Relaxed surfaces of MnWO4 (P2/c)

Miller indices refer to the conventional cell with roughly a = 4.8 Å, b = 5.8 Å, c = 5.0 Å, beta = 91.1°. A slab's termination, or an adsorbate's site, needn't be the most stable one. Unless it was free, the lattice is the bulk crystal's, which may come from another functional.

A (010) slab (8 Mn, 32 O and 8 W atoms), relaxed in r2SCAN+U:
48
Lattice="4.9997 0 0 0.1858 9.6459 0 0 0 24.8255" pbc="T T F"
O 4.644 1.271 7.368
O 2.948 3.552 7.368
O 4.737 6.094 7.368
O 3.041 8.375 7.368
Mn 1.25 0 7.853
Mn 1.343 4.823 7.852
W 3.796 2.411 8.437
W 3.889 7.234 8.437
O 2.275 1.37 8.943
O 0.318 3.453 8.943
O 2.368 6.193 8.943
O 0.411 8.276 8.943
O 4.758 1.396 10.116
O 2.835 3.427 10.115
O 4.85 6.219 10.115
O 2.928 8.25 10.116
W 1.296 2.412 10.583
W 1.389 7.234 10.583
Mn 3.75 0 11.345
Mn 3.843 4.823 11.345
O 2.005 1.202 11.697
O 0.588 3.621 11.697
O 2.098 6.025 11.697
O 0.681 8.444 11.697
O 4.505 1.202 13.129
O 3.088 3.621 13.129
O 4.598 6.025 13.129
O 3.18 8.444 13.129
Mn 1.25 0 13.48
Mn 1.343 4.823 13.48
W 3.796 2.412 14.243
W 3.889 7.234 14.243
O 2.258 1.396 14.71
O 0.335 3.427 14.71
O 2.35 6.219 14.71
O 0.428 8.25 14.71
O 4.774 1.37 15.882
O 2.818 3.453 15.882
O 4.867 6.193 15.882
O 2.911 8.276 15.882
W 1.296 2.411 16.388
W 1.39 7.234 16.388
Mn 3.75 0 16.972
Mn 3.843 4.823 16.973
O 2.144 1.271 17.458
O 0.448 3.552 17.458
O 2.238 6.094 17.458
O 0.541 8.375 17.458
